Relaxed point defects in Ti6O2N (P-31m)

Each is one defect in a periodic cell, named by the atoms that it adds and removes. Nearby atoms may have rearranged, and its site needn't be the most stable one. Unless it was free, the lattice is the bulk crystal's, which may come from another functional.

One Ti vacancy (N8O16Ti47), relaxed in r2SCAN:
71
Lattice="0 0 -9.5292 -5.1388 -8.9007 0 -5.1388 8.9007 0" pbc="T T T"
O -5.101 -6.016 -9.5
O -5.125 -2.98 -9.521
O -2.574 -1.472 -9.521
O -2.574 1.472 -9.521
O -5.125 2.98 -9.521
O -5.101 6.016 -9.5
Ti -6.025 -1.52 -8.351
Ti -6.025 1.52 -8.351
Ti -5.988 -4.484 -8.308
Ti -8.495 -2.964 -8.302
Ti -3.42 -2.979 -8.304
Ti -0.889 -1.42 -8.277
Ti -3.483 0 -8.307
Ti -0.889 1.42 -8.277
Ti -8.495 2.964 -8.302
Ti -3.42 2.979 -8.304
Ti -5.988 4.484 -8.308
N -7.7 -4.444 -7.155
N -10.207 0 -7.172
N -5.266 0 -7.185
N -7.7 4.444 -7.155
Ti -4.267 -4.459 -5.983
Ti -6.855 -2.976 -5.979
Ti -1.722 -2.976 -5.989
Ti -4.31 -1.478 -6.014
Ti -9.432 -1.441 -5.977
Ti -1.78 0 -5.999
Ti -9.432 1.441 -5.977
Ti -4.31 1.478 -6.014
Ti -6.855 2.976 -5.979
Ti -1.722 2.976 -5.989
Ti -4.267 4.459 -5.983
Ti -6.799 0 -5.886
O -5.139 -5.943 -4.769
O -5.136 -2.974 -4.764
O -2.585 -1.484 -4.773
O -2.585 1.484 -4.773
O -5.136 2.974 -4.764
O -5.139 5.943 -4.769
O -7.716 -1.505 -4.748
O -7.716 1.505 -4.748
Ti -0.848 -1.468 -3.552
Ti -8.579 0 -3.563
Ti -0.848 1.468 -3.552
Ti -3.421 -5.923 -3.532
Ti -5.999 -4.46 -3.542
Ti -3.419 -2.978 -3.537
Ti -5.994 -1.474 -3.542
Ti -3.45 0 -3.547
Ti -5.994 1.474 -3.542
Ti -3.419 2.978 -3.537
Ti -5.999 4.46 -3.542
Ti -3.421 5.923 -3.532
N -7.701 -4.461 -2.376
N -10.276 0 -2.389
N -5.149 0 -2.381
N -7.701 4.461 -2.376
Ti -6.839 -5.942 -1.216
Ti -4.265 -4.471 -1.208
Ti -6.839 -3.011 -1.211
Ti -9.389 -1.457 -1.247
Ti -4.289 -1.477 -1.226
Ti -6.847 0 -1.215
Ti -1.704 0 -1.242
Ti -9.389 1.457 -1.247
Ti -4.289 1.477 -1.226
Ti -6.839 3.011 -1.211
Ti -4.265 4.471 -1.208
Ti -6.839 5.942 -1.216
O -7.713 -1.488 -0.026
O -7.713 1.488 -0.026

One N vacancy (N7O16Ti48), relaxed in r2SCAN:
71
Lattice="0 0 -9.5292 -5.1388 -8.9007 0 -5.1388 8.9007 0" pbc="T T T"
O -5.127 -5.947 -9.525
O -5.139 -2.967 -9.524
O -7.726 -1.487 -9.525
O -2.564 -1.466 -9.525
O -7.726 1.487 -9.525
O -2.564 1.466 -9.525
O -5.139 2.967 -9.524
O -5.127 5.947 -9.525
Ti -3.42 -5.923 -8.304
Ti -6.008 -4.452 -8.308
Ti -3.418 -2.977 -8.308
Ti -5.991 -1.472 -8.308
Ti -0.879 -1.522 -8.274
Ti -8.52 0 -8.274
Ti -3.438 0 -8.304
Ti -5.991 1.472 -8.308
Ti -0.879 1.522 -8.274
Ti -3.418 2.977 -8.308
Ti -6.008 4.452 -8.308
Ti -3.42 5.923 -8.304
N -2.569 -4.45 -7.147
N -5.139 0 -7.147
N -2.569 4.45 -7.147
Ti -4.26 -7.379 -6.02
Ti -4.27 -4.452 -5.986
Ti -6.86 -2.977 -5.986
Ti -1.719 -2.978 -5.99
Ti -4.287 -1.472 -5.986
Ti -6.839 0 -5.99
Ti -1.757 0 -6.02
Ti -4.287 1.472 -5.986
Ti -6.86 2.977 -5.986
Ti -1.719 2.978 -5.99
Ti -4.27 4.452 -5.986
Ti -4.26 7.379 -6.02
O -5.151 -5.947 -4.769
O -5.139 -2.967 -4.769
O -7.714 -1.466 -4.769
O -2.552 -1.487 -4.769
O -7.714 1.466 -4.769
O -2.552 1.487 -4.769
O -5.139 2.967 -4.769
O -5.151 5.947 -4.769
Ti -3.421 -5.925 -3.543
Ti -6.005 -4.449 -3.544
Ti -3.422 -2.976 -3.544
Ti -5.989 -1.476 -3.544
Ti -0.848 -1.469 -3.531
Ti -8.581 0 -3.531
Ti -3.437 0 -3.543
Ti -5.989 1.476 -3.544
Ti -0.848 1.469 -3.531
Ti -3.422 2.976 -3.544
Ti -6.005 4.449 -3.544
Ti -3.421 5.925 -3.543
N -2.569 -4.45 -2.382
N -5.139 0 -2.382
N 0 0 -2.382
N -2.569 4.45 -2.382
Ti -4.291 -7.432 -1.233
Ti -4.273 -4.449 -1.221
Ti -6.855 -2.976 -1.221
Ti -1.718 -2.976 -1.222
Ti -4.289 -1.476 -1.221
Ti -6.841 0 -1.222
Ti -1.696 0 -1.233
Ti -4.289 1.476 -1.221
Ti -6.855 2.976 -1.221
Ti -1.718 2.976 -1.222
Ti -4.273 4.449 -1.221
Ti -4.291 7.432 -1.233
